Relaxed structures from a DFT study of gaseous Zr(O)H2; name: dihydridooxozirconium

They can include metastable forms and fragments. An ion may have rearranged or come apart. Learned potentials proposed many of the starting structures.

The neutral form of Zr(O)H2 (2 H, 1 O and 1 Zr atoms, singlet), relaxed in ωB97X-D3(BJ):
4
pbc="F F F"
Zr -0.351 -0.035 -0.254
O 0.923 -0.945 -0.967
H 0.174 1.772 -0.203
H -0.747 -0.792 1.424

The cation of Zr(O)H2 (2 H, 1 O and 1 Zr atoms, charge +1, doublet), relaxed in ωB97X-D3(BJ):
4
pbc="F F F"
Zr 0.01 -0.743 0.878
O 0.661 0.115 -0.603
H 0.94 0.605 -1.383
H -1.612 0.023 1.108

The anion of Zr(O)H2 (2 H, 1 O and 1 Zr atoms, charge -1, doublet), relaxed in ωB97X-D3(BJ):
4
pbc="F F F"
Zr -0.257 -0.093 -0.297
O 1.238 -0.916 -0.734
H 0.003 1.855 -0.333
H -0.984 -0.846 1.364
